Relaxed structures from a DFT study of interstitial H in amorphous Ga-Zn oxide (Ga:Zn = 1:1)

They can include metastable forms and reference structures, such as a clean host or a free molecule. Learned potentials proposed many of the starting structures, and made any amorphous part.

A periodic cell (Ga36HO90Zn36, charge -1), relaxed in r2SCAN:
163
Lattice="12.65 0 0 0 12.65 0 0 0 12.65" pbc="T T T"
O 7.879 7.197 0.032
O 5.43 3.465 0.13
O 7.178 10.043 0.147
Zn 10.654 0.134 0.442
O 10.163 9.199 0.398
O 5.591 0.493 0.454
Ga 6.537 8.352 0.589
Ga 9.219 3.126 0.713
Ga 3.891 12.372 0.706
O 11.233 6.632 0.761
Ga 3.981 4.307 0.913
O 4.257 10.571 0.949
Zn 7.01 11.86 0.946
O 10.685 2.003 0.986
O 2.61 3.05 1.109
Zn 9.517 7.428 1.059
Zn 2.524 9.525 1.144
Ga 6.137 2.122 1.155
Zn 11.696 9.859 1.248
O 0.875 10.641 1.215
O 1.285 5.951 1.268
O 7.909 2.12 1.623
O 9.42 4.599 1.757
Ga 12.217 5.682 1.959
O 11.28 11.826 2.021
O 4.088 5.706 2.068
O 0.581 1.199 2.25
O 3.333 0.334 2.362
O 6.164 8.346 2.396
Ga 0.443 12.001 2.409
Ga 2.339 1.852 2.483
Ga 11.694 2.285 2.453
Ga 2.467 6.502 2.526
O 12.383 3.969 2.707
O 2.429 8.34 2.665
O 5.322 2.448 2.805
O 6.409 11.958 2.882
Zn 5.556 6.611 3.022
O 9.148 7.226 2.991
O 11.667 9.234 3.135
Zn 5.242 10.17 3.104
Ga 8.607 5.373 3.186
O 6.755 5.113 3.325
Zn 5.008 0.559 3.408
O 8.751 10.133 3.43
Zn 8.508 1.885 3.507
Zn 10.418 10.957 3.517
O 11.936 6.495 3.634
Zn 0.889 9.307 3.771
Ga 10.701 7.843 3.897
Zn 7.724 8.559 3.89
O 10.609 2.254 3.997
O 0.959 11.292 4.023
O 9.052 0.139 4.076
Ga 6.038 3.579 4.133
O 2.231 2.494 4.175
Zn 1.098 4 4.167
O 2.1 5.69 4.151
O 3.719 10.368 4.306
Ga 7.682 11.439 4.253
Zn 3.381 8.549 4.658
O 6.473 9.944 4.671
Zn 10.999 4.109 4.767
O 9.332 4.929 4.796
O 4.652 7.038 4.776
O 7.414 2.678 4.927
O 4.285 0.759 5.215
O 4.566 3.786 5.236
Zn 0.541 6.527 5.212
Ga 10.502 0.756 5.25
O 1.539 8.297 5.311
O 11.061 11.545 5.266
Zn 3.6 5.468 5.406
O 7.607 7.379 5.402
Ga 3.434 2.36 5.577
O 12.624 4.542 5.629
O 10.584 8.348 5.676
Zn 3.274 11.627 5.657
Ga 0.284 11.837 5.671
O 12.354 1.004 5.811
Ga 5.98 7.081 6.132
O 7.307 12.04 6.069
Zn 8.388 5.768 6.277
Zn 5.667 0.336 6.509
Zn 6.139 10.072 6.507
Zn 10.802 10.112 6.639
O 1.796 12.373 6.71
O 9.496 1.263 6.791
Zn 7.758 2.718 6.844
O 6.54 5.503 6.962
O 2.435 2.616 7.14
O 0.136 10.409 7.065
O 4.694 11.312 7.105
O 3.136 5.671 7.241
O 12.577 6.857 7.159
Ga 10.796 7.339 7.242
Zn 0.981 8.582 7.161
Ga 0.733 1.555 7.299
O 5.168 8.245 7.316
Ga 8.522 12.395 7.402
Zn 0.097 4.812 7.538
O 6.191 1.814 7.566
O 9.8 5.88 7.566
O 9.59 11.01 7.809
O 12.187 2.837 7.975
Zn 3.501 7.321 8.204
O 7.111 9.864 8.155
Zn 10.366 2.311 8.253
Ga 2.923 4.144 8.305
O 10.422 8.669 8.47
Ga 1.077 11.35 8.476
O 8.707 3.363 8.556
O 2.176 8.628 8.641
Zn 5.96 5.35 8.748
O 0.265 0.375 8.785
Ga 8.784 9.56 8.848
Ga 4.398 11.17 8.898
O 7.92 0.204 9.103
O 1.33 4.562 9.073
Ga 6.052 8.56 9.066
O 4.522 4.148 9.212
Zn 10.355 4.962 9.162
Ga 6.34 1.145 9.263
O 2.685 11.667 9.334
O 5.027 6.958 9.565
O 7.733 8.129 9.835
O 5.074 12.641 9.814
O 4.913 9.757 9.933
Ga 12.475 3.941 10.048
O 0.413 10.351 9.956
O 10.367 1.279 10.111
Zn 11.342 9.463 10.064
Ga 7.947 3.554 10.265
O 7.212 5.241 10.324
Zn 3.268 0.55 10.352
Ga 12.2 0.847 10.421
Ga 1.479 8.671 10.408
O 6.413 2.523 10.472
O 9.51 10.358 10.463
Zn 9.12 12.368 10.495
H 10.004 1.996 10.75
O 9.945 6.235 10.707
O 3.274 2.37 10.789
Ga 4.754 3.408 10.915
Ga 8.186 6.71 10.897
O 2.44 7.134 10.948
O 12.378 8.038 10.922
O 0.323 2.387 11.008
Ga 4.204 6.759 11.202
O 9.131 3.056 11.544
O 12.634 5.065 11.562
Ga 11.544 6.546 11.585
Zn 4.293 9.742 11.738
O 3.712 5.046 11.842
O 2.317 9.685 11.803
Zn 1.099 11.277 11.823
O 12.051 12.299 11.775
Zn 1.704 5.703 11.974
Zn 1.886 2.195 12.116
O 2.49 0.132 12.212
Ga 8.929 10.229 12.247
O 4.983 7.962 12.343
O 8.87 12.111 12.492

A periodic cell (Ga36HO90Zn36, charge -1), relaxed in HSE06:
163
Lattice="12.65 0 0 0 12.65 0 0 0 12.65" pbc="T T T"
O 7.876 7.203 0.026
O 5.421 3.457 0.129
O 7.19 10.039 0.156
Zn 10.661 0.137 0.444
O 10.165 9.2 0.398
O 5.595 0.494 0.466
Ga 6.537 8.354 0.59
Ga 9.217 3.125 0.714
Ga 3.894 12.379 0.704
O 11.228 6.612 0.751
Ga 3.979 4.307 0.907
O 4.249 10.582 0.928
Zn 7.003 11.851 0.949
O 10.68 2.005 0.998
O 2.61 3.051 1.107
Zn 9.52 7.426 1.054
Zn 2.525 9.543 1.149
Ga 6.142 2.126 1.155
O 0.874 10.651 1.22
O 1.283 5.954 1.276
Zn 11.691 9.862 1.263
O 7.909 2.122 1.62
O 9.396 4.598 1.754
Ga 12.217 5.686 1.958
O 11.28 11.823 2.024
O 4.079 5.706 2.06
O 0.577 1.198 2.259
O 3.334 0.348 2.351
O 6.165 8.341 2.394
Ga 0.437 12.002 2.414
Ga 2.332 1.856 2.477
Ga 11.693 2.288 2.457
Ga 2.465 6.503 2.528
O 12.374 3.972 2.7
O 2.422 8.337 2.66
O 5.339 2.448 2.805
O 6.406 11.953 2.893
Zn 5.548 6.606 3.022
O 9.155 7.226 2.987
O 11.661 9.234 3.141
Zn 5.255 10.168 3.135
Ga 8.602 5.379 3.183
O 6.753 5.113 3.327
Zn 5.004 0.568 3.401
O 8.751 10.14 3.445
Zn 8.509 1.88 3.508
Zn 10.417 10.963 3.525
O 11.938 6.504 3.624
Zn 0.884 9.309 3.771
Ga 10.699 7.843 3.898
Zn 7.725 8.565 3.888
O 10.617 2.247 4
O 0.948 11.295 4.025
O 9.053 0.14 4.087
Ga 6.044 3.58 4.134
O 2.234 2.508 4.162
Zn 1.093 4.011 4.159
O 2.103 5.694 4.151
O 3.722 10.359 4.317
Ga 7.682 11.44 4.261
Zn 3.366 8.541 4.659
O 6.484 9.948 4.687
Zn 10.99 4.106 4.76
O 9.328 4.936 4.787
O 4.651 7.037 4.781
O 7.418 2.685 4.924
O 4.285 0.764 5.214
O 4.566 3.779 5.226
Zn 0.536 6.527 5.209
Ga 10.502 0.753 5.257
O 1.53 8.3 5.311
O 11.061 11.547 5.273
Zn 3.605 5.464 5.406
O 7.595 7.382 5.394
Ga 3.429 2.361 5.565
O 12.615 4.546 5.617
O 10.58 8.346 5.673
Zn 3.28 11.632 5.662
Ga 0.281 11.836 5.675
O 12.351 0.995 5.815
Ga 5.979 7.083 6.133
O 7.309 12.044 6.074
Zn 8.387 5.785 6.269
Zn 5.665 0.336 6.509
Zn 6.14 10.073 6.52
Zn 10.802 10.113 6.643
O 1.789 12.374 6.707
O 9.493 1.25 6.796
Zn 7.763 2.69 6.846
O 6.539 5.516 6.966
O 2.437 2.613 7.129
O 0.138 10.415 7.071
O 4.696 11.315 7.109
O 3.149 5.666 7.242
O 12.567 6.858 7.152
Ga 10.794 7.34 7.236
Zn 0.972 8.58 7.163
Ga 0.732 1.551 7.296
O 5.177 8.243 7.321
Ga 8.519 12.386 7.408
Zn 0.09 4.801 7.529
O 6.199 1.8 7.576
O 9.796 5.89 7.559
O 9.583 11.003 7.812
O 12.184 2.826 7.956
Zn 3.507 7.317 8.213
O 7.117 9.857 8.162
Zn 10.368 2.3 8.259
Ga 2.926 4.14 8.297
O 10.419 8.67 8.462
Ga 1.072 11.355 8.481
O 8.713 3.36 8.564
O 2.165 8.609 8.644
O 0.273 0.381 8.792
Zn 5.958 5.35 8.751
Ga 8.785 9.553 8.853
Ga 4.397 11.17 8.896
O 7.922 0.199 9.107
O 1.331 4.548 9.054
Ga 6.054 8.562 9.069
O 4.518 4.145 9.212
Zn 10.338 4.975 9.163
Ga 6.347 1.141 9.271
O 2.687 11.667 9.32
O 5.03 6.961 9.572
O 7.731 8.123 9.832
O 5.079 12.637 9.807
O 4.914 9.759 9.926
Ga 12.481 3.95 10.045
O 0.412 10.349 9.952
O 10.37 1.278 10.119
Zn 11.346 9.452 10.055
Ga 7.949 3.551 10.269
O 7.222 5.237 10.321
Zn 3.281 0.544 10.353
Ga 12.205 0.862 10.421
Ga 1.476 8.667 10.409
O 6.413 2.525 10.466
O 9.507 10.347 10.465
Zn 9.124 12.358 10.495
H 10.007 1.991 10.748
O 9.941 6.245 10.71
O 3.284 2.367 10.787
Ga 4.755 3.408 10.911
Ga 8.182 6.709 10.898
O 12.379 8.033 10.92
O 0.326 2.397 11.005
O 2.451 7.143 10.959
Ga 4.209 6.76 11.205
O 9.125 3.053 11.549
O 12.647 5.079 11.548
Ga 11.543 6.542 11.578
Zn 4.28 9.732 11.729
O 3.724 5.05 11.843
O 2.306 9.681 11.801
Zn 1.103 11.28 11.824
O 12.062 12.316 11.772
Zn 1.706 5.724 11.985
Zn 1.896 2.194 12.106
O 2.502 0.135 12.205
Ga 8.933 10.227 12.249
O 4.992 7.963 12.337
O 8.88 12.103 12.489

A periodic cell (Ga36O90Zn36), relaxed in r2SCAN:
162
Lattice="12.65 0 0 0 12.65 0 0 0 12.65" pbc="T T T"
O 5.394 3.453 0.127
O 7.853 7.141 0.094
O 7.182 10.014 0.164
Zn 10.635 0.149 0.447
O 10.163 9.187 0.404
O 5.608 0.487 0.473
O 11.178 6.512 0.624
Ga 6.508 8.341 0.595
Ga 3.932 12.332 0.743
Ga 9.235 3.168 0.788
Ga 3.94 4.291 0.903
Zn 7.047 11.864 0.948
O 10.657 1.99 1.049
O 4.27 10.523 0.968
Zn 9.543 7.431 1.061
Ga 6.124 2.128 1.174
O 2.607 3.014 1.15
O 1.169 5.869 1.219
Zn 2.519 9.503 1.161
Zn 11.676 9.903 1.258
O 0.887 10.624 1.269
O 7.888 2.185 1.667
O 9.551 4.598 1.874
Ga 12.078 5.619 1.943
O 4.018 5.699 2.043
O 11.278 11.842 2.033
O 0.591 1.2 2.254
O 3.349 0.308 2.386
O 6.141 8.325 2.398
Ga 0.443 12.008 2.424
Ga 2.354 1.822 2.53
Ga 11.691 2.258 2.496
Ga 2.368 6.456 2.463
O 2.37 8.284 2.641
O 5.285 2.445 2.816
O 12.354 3.951 2.754
O 6.429 11.96 2.883
Zn 5.508 6.588 2.99
O 9.125 7.244 2.981
O 11.659 9.267 3.144
Zn 5.228 10.171 3.073
Ga 8.584 5.388 3.184
O 6.728 5.102 3.313
Zn 5.026 0.55 3.432
Zn 8.489 1.876 3.524
O 8.788 10.129 3.538
Zn 10.411 11.041 3.544
O 11.858 6.489 3.606
Zn 0.879 9.377 3.776
Ga 10.668 7.895 3.883
Zn 7.684 8.574 3.861
O 9.042 0.152 4.12
O 10.653 2.241 4.073
Ga 6.008 3.569 4.144
O 2.039 5.68 4.12
O 0.942 11.36 4.065
O 2.178 2.457 4.218
Zn 1.066 3.981 4.195
O 3.677 10.318 4.235
Ga 7.671 11.442 4.282
Zn 3.348 8.497 4.585
O 6.437 9.959 4.659
Zn 10.988 4.142 4.79
O 9.288 4.879 4.777
O 4.626 7.005 4.758
O 7.38 2.662 4.93
Zn 0.502 6.567 5.147
O 4.271 0.724 5.233
Ga 10.479 0.808 5.324
O 4.524 3.747 5.258
Zn 3.564 5.44 5.339
O 1.508 8.311 5.288
O 11.104 11.661 5.282
O 7.564 7.404 5.378
Ga 3.396 2.304 5.59
Zn 3.297 11.524 5.642
O 12.618 4.521 5.693
O 10.591 8.379 5.671
Ga 0.311 11.917 5.74
O 12.333 1.092 6.079
Ga 5.946 7.073 6.115
O 7.295 12.037 6.095
Zn 8.361 5.801 6.172
Zn 5.645 0.318 6.542
Zn 6.161 10.05 6.505
Zn 10.79 10.154 6.583
O 1.87 12.23 6.731
O 9.445 1.298 6.848
Zn 7.754 2.641 6.831
O 6.555 5.507 6.947
O 12.594 6.908 7.147
Zn 0.99 8.659 7.132
O 0.076 10.435 7.092
O 4.713 11.273 7.113
O 2.386 2.619 7.169
O 3.138 5.656 7.194
Ga 10.808 7.371 7.225
O 5.144 8.21 7.326
O 9.885 5.827 7.37
Ga 8.506 12.373 7.436
Ga 0.65 1.744 7.5
Zn 0.295 5 7.522
O 6.176 1.813 7.591
O 9.563 10.964 7.778
Ga 3.038 4.124 8.236
Zn 3.491 7.314 8.181
O 7.1 9.801 8.152
O 12.089 3.055 8.4
Zn 10.272 2.167 8.471
O 10.37 8.599 8.51
Ga 1.132 11.378 8.452
O 2.16 8.598 8.631
O 8.697 3.367 8.664
Zn 5.953 5.34 8.723
O 0.486 0.479 8.883
Ga 8.768 9.541 8.858
Ga 4.415 11.13 8.905
O 1.458 4.579 9.035
Zn 9.403 5.184 9.037
O 7.887 0.168 9.125
Ga 6.031 8.519 9.078
O 4.575 4.082 9.202
Ga 6.321 1.111 9.277
O 2.709 11.571 9.388
O 4.993 6.904 9.574
O 5.051 12.621 9.817
O 7.693 8.118 9.887
O 4.915 9.718 9.949
O 0.407 10.367 9.931
O 10.456 1.008 9.963
Zn 11.335 9.492 10.033
Ga 0.244 3.659 10.059
O 7.352 5.242 10.153
Zn 3.233 0.511 10.331
Ga 7.892 3.457 10.413
Ga 1.452 8.668 10.389
Ga 12.16 0.727 10.474
O 6.366 2.461 10.53
O 9.497 10.334 10.462
Zn 9.161 12.386 10.508
O 9.88 6.235 10.588
O 3.195 2.346 10.761
Ga 4.687 3.36 10.93
O 2.379 7.104 10.95
O 12.346 8.014 10.865
Ga 8.129 6.727 10.977
O 0.361 2.23 11.163
O 12.551 5.014 11.245
Ga 4.141 6.725 11.204
Ga 11.487 6.509 11.447
O 9.107 3.359 11.676
Zn 4.273 9.706 11.742
O 3.644 4.998 11.82
O 2.297 9.641 11.815
Zn 1.117 11.235 11.853
O 12.078 12.221 11.87
Zn 1.583 5.701 11.956
O 2.541 0.067 12.235
Zn 1.95 2.024 12.232
Ga 8.925 10.217 12.242
O 4.967 7.913 12.335
O 8.858 12.091 12.519
